Relaxed point defects in ScAl3N4 (Amm2)

Each is one defect in a periodic cell, named by the atoms that it adds and removes. Nearby atoms may have rearranged, and its site needn't be the most stable one. Unless it was free, the lattice is the bulk crystal's, which may come from another functional.

Be in place of one Al atom (Al26BeN36Sc9, charge +1, atomic moments summing to 1.5 μB), loosely relaxed in r2SCAN:
72
Lattice="9.5208 0 0 3.1736 0 -9.0103 0 9.5795 -4.5052" pbc="T T T"
N 7.941 9.565 -12.269
N 11.11 9.575 -12.272
Al 7.949 7.974 -11.261
Al 11.097 7.983 -11.264
Al 4.763 7.98 -11.194
N 3.175 4.679 -10.223
N 6.353 4.683 -10.202
N 9.517 4.693 -10.21
N 6.366 8.047 -10.192
N 3.158 8.054 -10.196
N 9.524 8.076 -10.199
Al 3.19 3.198 -9.007
Al 6.33 3.194 -8.996
Al 9.517 3.204 -9.029
Sc 3.167 6.355 -9.013
Sc 6.356 6.358 -8.994
Sc 9.526 6.382 -9.016
Al 3.179 9.529 -9.012
Al 6.339 9.526 -9.011
Al 9.52 9.577 -9.029
Sc 3.219 0.045 -8.949
Sc 6.313 0.03 -8.945
N 7.937 3.201 -7.866
N 11.105 3.209 -7.87
N 4.756 3.191 -7.848
N 4.751 6.39 -7.751
N 7.949 6.396 -7.746
N 11.111 6.407 -7.745
N 4.765 0.118 -7.53
Al 7.975 1.578 -6.801
Al 11.062 1.587 -6.804
Be 4.759 1.691 -6.771
Al 4.759 4.8 -6.753
Al 1.583 4.83 -6.74
Al 7.944 4.819 -6.74
Al 1.589 7.99 -6.744
Al 4.751 7.964 -6.738
Al 7.943 7.977 -6.743
N 3.214 1.406 -5.815
N 6.303 1.403 -5.812
N 9.521 1.518 -5.691
N 3.173 4.875 -5.668
N 6.35 4.854 -5.677
N 9.526 4.901 -5.676
N 3.166 7.935 -5.655
N 6.348 7.882 -5.698
N 9.531 7.952 -5.657
Sc 3.19 3.145 -4.58
Sc 6.333 3.134 -4.575
Sc 9.523 3.214 -4.502
Al 3.177 6.394 -4.508
Al 6.348 6.374 -4.52
Al 9.518 6.411 -4.509
Sc 6.349 9.566 -4.533
N 1.592 0.02 -3.385
N 4.757 0.005 -3.376
N 7.93 0.014 -3.381
N 1.588 6.418 -3.365
N 4.764 6.378 -3.376
N 7.931 6.385 -3.375
N 1.632 3.186 -3.288
N 4.756 3.175 -3.303
N 7.899 3.179 -3.291
Al 1.595 1.619 -2.252
Al 1.601 4.768 -2.26
Al 4.759 4.756 -2.267
Al 7.923 4.76 -2.267
Al 4.754 1.615 -2.239
Al 7.931 1.617 -2.248
N 3.173 1.673 -1.163
N 6.345 1.691 -1.185
N 9.525 1.68 -1.179

Be in place of one Al atom (Al26BeN36Sc9, charge +3), loosely relaxed in r2SCAN:
72
Lattice="9.5208 0 0 3.1736 0 -9.0103 0 9.5795 -4.5052" pbc="T T T"
Sc 6.336 9.572 -13.436
N 7.969 9.539 -12.293
Al 8.007 7.924 -11.27
Al 11.119 8.001 -11.306
Al 4.863 7.829 -11.105
N 3.23 8.142 -10.284
N 6.337 4.639 -10.226
N 3.121 4.722 -10.239
N 9.487 4.702 -10.231
N 6.449 7.928 -10.156
N 9.571 8.08 -10.22
Al 3.114 3.241 -9.051
Al 9.513 3.217 -9.082
Al 9.532 9.575 -9.051
Al 6.28 3.164 -9.024
Sc 3.145 6.416 -9.035
Sc 9.531 6.385 -9.023
Sc 6.388 6.251 -8.947
Al 6.352 9.325 -8.934
Sc 3.287 0.095 -8.833
N 4.681 3.239 -7.897
N 7.892 3.194 -7.882
N 11.051 3.25 -7.899
N 11.135 0.046 -7.787
N 4.733 6.391 -7.78
N 7.984 6.378 -7.71
N 11.108 6.454 -7.749
N 5.143 0.396 -7.032
Al 8.22 1.585 -7.01
Al 11.081 1.658 -6.799
Be 4.387 1.987 -6.819
Al 4.716 4.821 -6.754
Al 11.085 4.866 -6.752
Al 4.753 7.95 -6.756
Al 1.594 8.036 -6.754
Al 7.941 4.808 -6.709
Al 7.979 7.964 -6.724
N 5.814 1.031 -6.101
N 3.134 1.592 -5.776
N 9.493 1.525 -5.71
N 6.32 4.784 -5.678
N 3.146 4.921 -5.687
N 9.525 4.92 -5.662
N 6.354 7.84 -5.731
N 3.183 7.966 -5.657
N 9.559 8.031 -5.598
Sc 6.273 3.002 -4.652
Al 3.166 0.063 -4.579
Sc 6.402 9.52 -4.59
Sc 3.117 3.234 -4.516
Sc 9.484 3.222 -4.5
Al 6.345 6.332 -4.536
Al 3.193 6.403 -4.52
Al 9.522 6.433 -4.506
N 1.592 0.032 -3.417
N 4.754 0.001 -3.421
N 7.932 0 -3.405
N 1.61 6.44 -3.373
N 4.768 6.363 -3.394
N 7.93 6.396 -3.396
N 4.772 3.144 -3.326
N 7.822 3.155 -3.334
N 1.545 3.182 -3.241
Al 1.558 1.596 -2.254
Al 4.741 1.597 -2.25
Al 7.904 1.607 -2.257
Al 4.753 4.737 -2.293
Al 7.878 4.762 -2.306
Al 1.565 4.755 -2.242
N 6.317 1.669 -1.185
N 3.146 1.618 -1.149
N 9.486 1.654 -1.146

Be in place of one Al atom (Al26BeN36Sc9, atomic moments summing to 0.8 μB), loosely relaxed in r2SCAN:
72
Lattice="9.5208 0 0 3.1736 0 -9.0103 0 9.5795 -4.5052" pbc="T T T"
N 11.066 9.565 -12.279
Al 7.926 8.003 -11.258
Al 11.086 7.987 -11.264
Al 4.75 8.002 -11.213
N 3.198 4.682 -10.212
N 6.36 4.699 -10.194
N 9.53 4.702 -10.205
N 3.149 8.043 -10.196
N 6.346 8.072 -10.189
N 9.511 8.079 -10.198
Sc 3.159 0.034 -8.973
Al 3.219 3.188 -9
Al 6.344 3.199 -8.995
Al 9.528 3.202 -9.027
Sc 3.176 6.357 -9.008
Sc 6.35 6.386 -8.999
Sc 9.527 6.39 -9.013
Al 3.186 9.535 -9.028
Sc 6.272 0.04 -8.941
N 4.782 3.187 -7.85
N 7.951 3.208 -7.874
N 11.12 3.202 -7.875
N 7.9 0.009 -7.757
N 7.948 6.402 -7.751
N 4.755 6.396 -7.746
N 11.113 6.402 -7.745
N 4.7 0.098 -7.597
Al 11.084 1.571 -6.797
Al 4.778 4.794 -6.757
Be 4.874 1.632 -6.75
Al 7.912 1.595 -6.746
Al 1.594 4.82 -6.744
Al 7.944 4.82 -6.748
Al 1.59 7.986 -6.746
Al 4.75 7.978 -6.743
Al 7.937 7.985 -6.75
N 3.217 1.403 -5.806
N 6.333 1.528 -5.706
N 9.531 1.512 -5.7
N 3.184 4.879 -5.675
N 6.361 4.891 -5.69
N 9.532 4.898 -5.684
N 3.167 7.935 -5.656
N 6.346 7.9 -5.695
N 9.529 7.931 -5.671
Sc 3.224 3.131 -4.592
Al 6.34 0.029 -4.543
Al 9.517 0.006 -4.524
Sc 6.358 3.189 -4.526
Sc 9.536 3.201 -4.514
Al 3.182 6.395 -4.511
Al 6.35 6.391 -4.522
Al 9.523 6.404 -4.514
N 1.595 0.014 -3.386
N 4.757 0.008 -3.376
N 7.935 0.012 -3.376
N 1.592 6.412 -3.368
N 4.765 6.392 -3.37
N 7.936 6.386 -3.374
N 1.647 3.186 -3.3
N 4.748 3.192 -3.273
N 7.951 3.193 -3.261
Al 1.604 1.623 -2.257
Al 7.944 1.62 -2.251
Al 1.615 4.763 -2.264
Al 4.762 4.768 -2.257
Al 7.946 4.766 -2.253
Al 4.757 1.621 -2.245
N 3.181 1.679 -1.166
N 6.353 1.698 -1.192
N 9.54 1.687 -1.186
Sc 6.306 0.005 -0.018

Be in place of one Al atom (Al26BeN36Sc9, charge +2, atomic moments summing to 0.7 μB), loosely relaxed in r2SCAN:
72
Lattice="9.5208 0 0 3.1736 0 -9.0103 0 9.5795 -4.5052" pbc="T T T"
N 8.011 9.502 -12.324
Al 4.728 4.774 -11.254
Al 8.011 7.921 -11.278
Al 11.136 7.999 -11.292
Al 4.873 7.909 -11.113
N 3.23 8.126 -10.257
N 6.329 4.65 -10.226
N 3.113 4.715 -10.234
N 9.482 4.688 -10.22
N 6.461 7.937 -10.151
N 9.575 8.071 -10.217
Al 9.489 3.199 -9.054
Al 9.524 9.575 -9.054
Sc 6.382 0.008 -8.954
Al 3.107 3.233 -9.037
Al 6.273 3.171 -9.02
Sc 6.382 6.268 -8.952
Sc 3.149 6.412 -9.032
Sc 9.527 6.378 -9.022
Al 6.343 9.377 -8.977
Sc 3.329 0.102 -8.822
N 4.674 3.229 -7.89
N 7.881 3.176 -7.875
N 11.044 3.243 -7.889
N 11.175 0.038 -7.776
N 4.735 6.39 -7.772
N 7.978 6.377 -7.71
N 11.103 6.45 -7.748
N 5.2 0.369 -7.103
Al 8.046 1.533 -6.938
Al 11.069 1.644 -6.783
Be 4.445 1.929 -6.79
Al 4.708 4.813 -6.757
Al 1.591 8.035 -6.754
Al 4.754 7.959 -6.758
Al 7.933 4.797 -6.717
Al 11.081 4.86 -6.749
Al 7.973 7.969 -6.727
N 5.96 1.094 -6.148
N 3.135 1.596 -5.758
N 9.45 1.512 -5.724
N 6.315 4.784 -5.679
N 3.141 4.92 -5.687
N 9.517 4.924 -5.662
N 6.353 7.843 -5.724
N 3.175 7.957 -5.665
N 9.554 8.033 -5.6
Sc 6.264 2.992 -4.664
Al 3.174 0.065 -4.582
Sc 6.44 9.532 -4.578
Sc 3.111 3.234 -4.513
Sc 9.474 3.212 -4.517
Al 6.343 6.332 -4.536
Al 3.184 6.41 -4.522
Al 9.517 6.44 -4.502
N 1.588 0.036 -3.417
N 4.758 0.003 -3.415
N 7.924 0.002 -3.407
N 4.765 6.353 -3.396
N 7.925 6.391 -3.389
N 1.604 6.465 -3.365
N 7.819 3.15 -3.34
N 4.77 3.15 -3.328
N 1.527 3.197 -3.244
Al 1.553 1.607 -2.26
Al 4.743 1.602 -2.258
Al 7.902 1.605 -2.256
Al 4.75 4.733 -2.29
Al 7.871 4.751 -2.302
N 3.142 1.641 -1.168
N 6.315 1.672 -1.188
N 9.484 1.653 -1.145

Be in place of one Al atom (Al53BeN72Sc18, charge -1), loosely relaxed in r2SCAN:
144
Lattice="-6.3472 9.5795 -4.5052 -6.3472 -9.5795 -4.5052 -6.3472 6.3864 9.0103" pbc="T T T"
Sc -12.671 0.032 -8.962
N -11.108 0.043 -7.71
Al -11.108 -1.545 -6.751
Be -11.108 1.532 -6.731
Al -14.247 1.577 -6.744
N -9.523 -4.879 -5.696
N -9.515 -1.517 -5.691
N -12.668 1.499 -5.711
N -9.552 1.498 -5.715
N -9.519 4.885 -5.701
Sc -9.548 3.167 -4.552
Sc -9.523 -3.191 -4.507
Sc -6.345 -3.197 -4.503
Al -12.681 0.018 -4.547
Al -9.534 0.018 -4.548
Sc -15.859 3.194 -4.505
Sc -12.676 3.167 -4.544
Sc -6.359 3.195 -4.515
Al -9.522 6.38 -4.527
N -7.936 -6.385 -3.373
N -4.76 -6.387 -3.369
N -11.108 -0.004 -3.372
N -7.936 0 -3.379
N -4.757 0.003 -3.374
N -11.109 6.383 -3.376
N -7.936 6.384 -3.377
N -4.759 6.394 -3.371
N -11.112 -3.192 -3.251
N -7.936 -3.192 -3.252
N -14.27 3.196 -3.259
N -11.109 3.188 -3.255
N -7.95 3.189 -3.27
N -4.767 3.197 -3.259
N -4.759 -3.19 -3.25
N -7.946 9.574 -3.244
Al -7.93 -4.775 -2.252
Al -4.761 -4.804 -2.268
Al -11.108 -1.608 -2.255
Al -7.937 -1.61 -2.255
Al -14.274 1.618 -2.256
Al -11.106 1.612 -2.258
Al -7.939 1.615 -2.262
Al -4.76 1.618 -2.253
Al -11.11 4.761 -2.256
Al -7.942 4.764 -2.263
Al -4.761 4.778 -2.254
Al -11.111 7.998 -2.251
Al -4.759 -1.615 -2.248
Al -17.451 4.786 -2.233
Al -14.282 4.773 -2.246
Al -7.936 7.998 -2.249
N -9.522 -4.699 -1.187
N -6.349 -4.697 -1.193
N -12.694 -1.683 -1.188
N -9.521 -1.683 -1.189
N -6.349 -1.683 -1.189
N -3.172 -1.682 -1.187
N -12.691 1.686 -1.187
N -9.518 1.686 -1.189
N -6.349 1.689 -1.193
N -3.174 1.691 -1.191
N -15.865 4.72 -1.173
N -12.693 4.699 -1.186
N -9.521 4.698 -1.19
N -6.352 4.699 -1.196
N -12.696 8.075 -1.188
N -9.526 8.07 -1.186
N -6.355 8.061 -1.186
N -9.517 11.088 -1.187
Al -9.521 -3.189 -0.016
Al -6.35 -3.2 -0.021
Sc -12.694 0.003 0
Sc -9.52 0.002 -0.001
Sc -6.346 0.002 -0.004
Sc -3.167 0.004 0
Al -15.867 3.206 -0.013
Al -12.692 3.193 -0.015
Al -9.519 3.192 -0.017
Al -6.346 3.195 -0.02
Al -3.165 3.196 -0.014
Sc -15.893 6.415 0.046
Sc -12.702 6.386 -0.001
Sc -9.525 6.383 -0.003
Sc -6.35 6.385 -0.005
Al -12.702 9.58 -0.011
Al -9.519 9.581 -0.016
N -11.106 -3.189 1.132
N -7.935 -3.192 1.131
N -14.278 3.193 1.131
N -11.104 3.196 1.131
N -7.93 3.195 1.13
N -4.76 3.194 1.131
N -14.278 9.583 1.133
N -11.108 9.583 1.134
N -7.933 9.58 1.129
N -14.285 0.002 1.25
N -11.106 0.004 1.253
N -7.931 0.003 1.253
N -4.761 0 1.253
N -14.272 6.381 1.26
N -11.108 6.386 1.255
N -7.938 6.386 1.254
N -11.1 12.785 1.26
Al -11.107 -1.574 2.266
Al -7.941 -1.579 2.26
Al -14.279 1.58 2.258
Al -11.106 1.58 2.263
Al -7.935 1.579 2.261
Al -4.755 1.579 2.258
Al -14.28 4.807 2.26
Al -11.106 4.807 2.26
Al -7.933 4.808 2.257
Al -4.759 4.81 2.255
Al -14.318 7.963 2.266
Al -11.113 7.966 2.258
Al -7.933 7.97 2.252
Al -14.283 11.195 2.256
Al -11.103 11.202 2.258
N -12.694 -1.503 3.318
N -9.52 -1.504 3.318
N -12.695 1.508 3.317
N -9.518 1.512 3.321
N -6.345 1.511 3.32
N -12.69 4.878 3.321
N -9.517 4.88 3.32
N -6.346 4.88 3.319
N -12.699 7.894 3.316
N -9.521 7.896 3.317
N -12.69 11.275 3.317
N -9.515 11.273 3.318
N -12.69 14.303 3.335
Al -12.666 -0.005 4.516
Al -9.549 -0.005 4.517
Sc -9.518 3.193 4.512
Sc -6.34 3.197 4.51
Al -12.697 6.388 4.489
Al -9.517 6.389 4.492
Al -6.343 6.391 4.49
Sc -9.524 9.585 4.5
Al -12.69 12.785 4.491
N -7.929 6.391 5.637
N -7.924 3.203 5.764
Al -7.924 4.782 6.772
Al -7.926 8.004 6.767

Pd in place of one Sc atom (Al27N36PdSc8, charge +1, atomic moments summing to 1.6 μB), loosely relaxed in r2SCAN:
72
Lattice="9.5208 0 0 3.1736 0 -9.0103 0 9.5795 -4.5052" pbc="T T T"
Pd 12.691 9.572 -13.511
N 4.683 9.533 -12.214
Al 7.942 8.002 -11.291
Al 4.743 7.933 -11.234
Al 11.155 7.978 -11.245
N 3.164 4.673 -10.202
N 6.345 4.696 -10.201
N 9.52 4.713 -10.198
N 3.183 8.047 -10.163
N 6.352 8.069 -10.225
N 9.54 8.101 -10.242
Sc 9.563 0.015 -9.01
Al 3.149 3.194 -9.002
Al 6.339 3.192 -9.029
Al 9.507 3.208 -9.029
Sc 3.188 6.352 -8.995
Sc 6.372 6.384 -9.015
Sc 9.538 6.41 -9.03
Al 6.336 9.573 -9.049
N 4.743 3.18 -7.885
N 7.925 3.207 -7.884
N 11.095 3.209 -7.874
N 4.766 9.578 -7.882
N 7.935 0.005 -7.803
N 4.788 6.387 -7.757
N 7.964 6.41 -7.752
N 11.112 6.4 -7.755
N 11.187 0.048 -7.705
Al 7.925 1.586 -6.786
Al 4.764 4.807 -6.751
Al 7.939 4.82 -6.754
Al 1.638 7.986 -6.777
Al 4.786 7.97 -6.751
Al 7.934 7.998 -6.771
Al 4.713 1.602 -6.745
Al 11.127 1.647 -6.728
Al 1.588 4.824 -6.749
N 3.169 1.527 -5.662
N 6.326 1.484 -5.741
N 9.517 1.514 -5.722
N 3.176 4.88 -5.694
N 6.354 4.88 -5.693
N 9.526 4.9 -5.689
N 3.198 7.897 -5.694
N 6.377 7.91 -5.683
N 9.572 7.898 -5.718
Al 3.18 -0.001 -4.516
Al 9.524 0.012 -4.542
Sc 3.158 3.21 -4.481
Sc 6.327 3.179 -4.531
Sc 9.502 3.198 -4.514
Al 3.188 6.382 -4.524
Al 6.357 6.386 -4.522
Al 9.54 6.38 -4.496
Sc 3.134 9.565 -4.507
N 1.587 -0.001 -3.386
N 7.927 0.007 -3.4
N 1.596 6.369 -3.368
N 4.769 6.387 -3.38
N 7.951 6.4 -3.375
N 4.758 3.189 -3.25
N 7.911 3.185 -3.263
N 1.553 3.17 -3.237
Al 1.583 1.582 -2.259
Al 7.879 1.599 -2.275
Al 4.763 4.774 -2.254
Al 7.925 4.765 -2.254
Al 4.744 1.608 -2.244
Al 1.582 4.751 -2.24
N 3.15 1.67 -1.179
N 6.327 1.687 -1.182
N 9.465 1.679 -1.21

Pd in place of one Sc atom (Al27N36PdSc8, charge -3), loosely relaxed in r2SCAN:
72
Lattice="9.5208 0 0 3.1736 0 -9.0103 0 9.5795 -4.5052" pbc="T T T"
N 4.864 9.545 -12.126
N 11.031 9.557 -12.136
Al 7.938 4.788 -11.253
Al 7.937 8.04 -11.274
Al 11.106 4.773 -11.248
Al 4.748 7.992 -11.249
Al 11.125 8.002 -11.25
N 3.173 4.726 -10.188
N 6.353 4.714 -10.192
N 9.516 4.724 -10.181
N 3.179 8.05 -10.157
N 6.366 8.057 -10.175
N 9.504 8.06 -10.173
Pd 3.212 0.207 -9.066
Al 3.17 3.118 -9.016
Al 6.348 3.203 -9.023
Al 9.522 3.205 -9.019
Sc 3.17 6.377 -8.981
Sc 6.353 6.393 -8.996
Sc 9.519 6.404 -8.971
N 4.774 3.226 -7.869
N 7.933 3.207 -7.873
N 11.096 3.217 -7.865
N 7.941 0.009 -7.813
N 4.77 6.4 -7.742
N 7.92 6.384 -7.741
N 11.114 6.39 -7.736
Al 4.718 1.558 -6.793
Al 7.937 1.558 -6.77
Al 11.144 1.562 -6.778
Al 1.575 4.815 -6.738
Al 4.765 4.822 -6.75
Al 7.943 4.814 -6.735
Al 1.545 8.009 -6.689
Al 4.763 7.975 -6.728
Al 7.968 8.004 -6.698
N 3.18 1.52 -5.661
N 6.352 1.518 -5.695
N 9.515 1.522 -5.683
N 9.52 4.85 -5.665
N 3.179 4.892 -5.691
N 6.347 4.896 -5.687
N 9.514 7.777 -5.744
N 3.181 7.879 -5.695
N 6.344 7.882 -5.691
Al 3.17 0.001 -4.521
Al 6.35 0.007 -4.534
Al 9.52 0.007 -4.526
Sc 3.181 3.203 -4.508
Sc 6.336 3.195 -4.525
Sc 9.518 3.172 -4.466
Al 3.166 6.4 -4.515
Al 6.355 6.402 -4.513
Al 9.518 6.426 -4.512
N 1.592 -0.001 -3.396
N 4.763 0.012 -3.364
N 7.924 0.006 -3.394
N 1.591 6.374 -3.358
N 4.76 6.395 -3.37
N 7.928 6.381 -3.356
N 1.624 3.21 -3.263
N 7.887 3.222 -3.269
N 4.764 3.218 -3.25
Al 1.573 1.587 -2.213
Al 4.761 1.64 -2.233
Al 7.935 1.603 -2.227
Al 1.582 4.764 -2.24
N 9.51 1.903 -1.374
N 3.189 1.733 -1.196
N 6.334 1.734 -1.194
Sc 3.053 0.016 -0.019
Sc 6.477 0.018 -0.013

Pd in place of one Sc atom (Al27N36PdSc8, charge -2, atomic moments summing to 0.9 μB), loosely relaxed in r2SCAN:
72
Lattice="9.5208 0 0 3.1736 0 -9.0103 0 9.5795 -4.5052" pbc="T T T"
N 11.051 9.578 -12.142
Al 4.753 8.011 -11.257
Al 7.939 8.029 -11.28
Al 11.121 8.009 -11.25
N 3.179 4.703 -10.206
N 6.351 4.702 -10.205
N 9.525 4.714 -10.192
N 3.182 8.054 -10.17
N 6.364 8.064 -10.19
N 9.507 8.061 -10.182
Al 3.178 3.161 -9.038
Al 6.349 3.192 -9.033
Al 9.528 3.194 -9.029
Sc 3.179 6.373 -9.005
Sc 6.349 6.387 -9.018
Sc 9.521 6.396 -8.987
N 4.764 3.2 -7.879
N 7.937 3.196 -7.884
N 11.113 3.194 -7.878
N 7.941 0.003 -7.813
N 4.769 6.385 -7.756
N 7.917 6.376 -7.762
N 11.125 6.378 -7.759
N 4.836 0.003 -7.641
Al 4.755 1.572 -6.752
Al 7.94 1.556 -6.775
Al 1.59 4.807 -6.754
Al 4.766 4.808 -6.758
Al 7.937 4.808 -6.754
Al 11.123 1.569 -6.745
Al 1.579 7.993 -6.738
Al 4.764 7.965 -6.743
Al 7.942 7.99 -6.74
N 9.519 7.79 -5.804
N 3.184 1.525 -5.667
N 6.365 1.521 -5.687
N 9.51 1.522 -5.681
N 3.181 4.882 -5.695
N 6.349 4.88 -5.693
N 9.524 4.866 -5.691
N 3.182 7.875 -5.706
N 6.345 7.874 -5.704
Pd 9.535 9.578 -4.613
Al 3.178 -0.001 -4.527
Al 6.354 0.003 -4.535
Al 9.52 0.002 -4.527
Sc 3.186 3.201 -4.501
Sc 6.353 3.193 -4.509
Sc 9.521 3.188 -4.487
Al 3.173 6.395 -4.527
Al 6.353 6.393 -4.525
Al 9.52 6.416 -4.53
N 1.598 0.001 -3.401
N 4.767 0.004 -3.373
N 7.926 0.002 -3.396
N 1.589 6.387 -3.375
N 4.763 6.387 -3.378
N 7.935 6.388 -3.371
N 1.61 3.199 -3.262
N 7.919 3.204 -3.254
N 4.772 3.203 -3.247
Al 1.589 4.769 -2.257
Al 7.935 4.774 -2.251
Al 1.583 1.588 -2.236
Al 4.767 1.621 -2.234
Al 7.946 1.591 -2.234
Al 4.768 4.781 -2.249
N 9.527 1.786 -1.298
N 3.183 1.709 -1.199
N 6.35 1.711 -1.195
Sc 3.069 0.002 -0.013
Sc 6.467 0.001 -0.01

Pd in place of one Sc atom (Al54N72PdSc17, charge -1, atomic moments summing to 1.6 μB), relaxed in r2SCAN:
144
Lattice="-6.3472 9.5795 -4.5052 -6.3472 -9.5795 -4.5052 -6.3472 6.3864 9.0103" pbc="T T T"
N -11.129 0.001 -7.608
Al -11.14 -1.591 -6.714
Al -14.248 1.591 -6.718
Al -11.136 1.594 -6.717
N -9.521 -4.886 -5.695
N -9.525 -1.517 -5.669
N -9.524 1.52 -5.669
N -9.522 4.881 -5.693
N -12.693 1.542 -5.623
Sc -9.523 -3.204 -4.499
Al -12.695 0.002 -4.497
Al -9.527 0.002 -4.514
Sc -15.857 3.198 -4.497
Sc -12.692 3.223 -4.466
Sc -9.522 3.203 -4.493
Al -9.514 6.393 -4.521
N -7.924 -6.394 -3.374
N -4.759 -6.391 -3.373
N -11.106 0.001 -3.355
N -7.934 0 -3.37
N -4.767 -0.004 -3.382
N -11.101 6.386 -3.37
N -7.931 6.39 -3.363
N -4.768 6.39 -3.363
N -7.926 -3.197 -3.256
N -4.767 -3.194 -3.26
N -4.768 3.187 -3.255
N -11.103 -3.203 -3.235
N -14.284 3.2 -3.225
N -11.098 3.201 -3.224
N -7.928 3.194 -3.245
N -7.909 9.578 -3.107
Al -7.92 -4.779 -2.255
Al -4.76 -4.773 -2.255
Al -7.923 -1.617 -2.252
Al -4.763 4.768 -2.253
Al -11.083 8.008 -2.251
Al -11.104 -1.617 -2.244
Al -4.752 -1.616 -2.248
Al -14.284 1.617 -2.235
Al -11.105 1.615 -2.236
Al -7.926 1.613 -2.245
Al -4.751 1.607 -2.247
Al -14.293 4.782 -2.229
Al -11.105 4.783 -2.231
Al -7.929 4.775 -2.244
Al -7.905 7.988 -2.207
N -9.506 -4.706 -1.195
N -6.34 -4.696 -1.186
N -12.698 -1.689 -1.193
N -9.51 -1.691 -1.196
N -6.341 -1.687 -1.189
N -3.171 -1.691 -1.194
N -12.694 1.683 -1.176
N -9.513 1.686 -1.184
N -6.34 1.679 -1.187
N -3.167 1.683 -1.196
N -15.878 4.702 -1.184
N -12.696 4.707 -1.177
N -9.514 4.702 -1.177
N -6.344 4.691 -1.183
N -12.68 8.077 -1.197
N -9.519 8.063 -1.162
N -9.515 11.095 -1.169
N -6.348 8.039 -1.114
Al -9.511 -3.197 -0.027
Al -6.339 -3.188 -0.014
Sc -12.688 -0.011 0.006
Sc -9.49 -0.006 -0.008
Sc -6.29 -0.005 0.002
Sc -3.025 -0.004 0.003
Al -15.879 3.201 -0.011
Al -12.7 3.196 -0.009
Al -9.519 3.19 -0.012
Al -6.34 3.182 -0.015
Al -3.163 3.18 -0.021
Sc -16.016 6.392 0.007
Sc -12.749 6.398 0
Sc -9.543 6.383 0.015
Sc -6.356 6.355 0.036
Al -12.69 9.58 -0.019
Al -9.517 9.583 -0.007
N -11.097 -3.198 1.095
N -7.928 -3.195 1.129
N -14.288 3.192 1.135
N -11.11 3.188 1.132
N -7.93 3.189 1.131
N -4.751 3.19 1.129
N -14.281 9.582 1.128
N -11.112 9.585 1.136
N -14.292 -0.002 1.238
N -11.079 -0.004 1.234
N -7.896 -0.005 1.242
N -4.68 -0.003 1.232
N -14.359 6.39 1.232
N -11.149 6.386 1.248
N -7.938 9.581 1.15
N -11.099 12.772 1.248
N -7.955 6.378 1.271
Al -11.1 -1.603 2.238
Al -4.731 1.569 2.249
Al -14.312 4.816 2.248
Al -11.13 4.806 2.247
Al -14.31 7.963 2.249
Al -11.13 7.967 2.249
Al -7.927 -1.58 2.257
Al -14.283 1.568 2.251
Al -11.1 1.563 2.25
Al -7.918 1.569 2.251
Al -7.944 4.797 2.263
Al -4.752 4.794 2.263
Al -7.945 7.964 2.261
Al -14.285 11.2 2.254
Al -11.111 11.204 2.26
N -12.688 -1.474 3.213
N -12.7 14.24 3.221
N -9.513 -1.506 3.306
N -12.69 1.486 3.309
N -9.51 1.498 3.307
N -6.329 1.504 3.308
N -12.715 4.879 3.308
N -9.541 4.872 3.305
N -6.349 4.867 3.311
N -12.715 7.892 3.31
N -9.541 7.89 3.306
N -12.7 11.281 3.32
N -9.528 11.269 3.325
Al -12.689 -0.053 4.478
Al -9.52 -0.009 4.484
Sc -12.697 3.181 4.488
Sc -9.53 3.185 4.492
Sc -6.343 3.188 4.507
Al -12.705 6.386 4.484
Al -9.535 6.382 4.474
Al -6.349 6.379 4.48
Sc -12.701 9.586 4.496
Sc -9.531 9.575 4.497
Al -12.698 12.82 4.486
N -7.949 6.381 5.598
N -7.948 3.187 5.741
Al -7.936 4.788 6.745
Al -7.931 7.975 6.745
Al -4.765 4.793 6.752
Pd -6.344 6.383 8.994
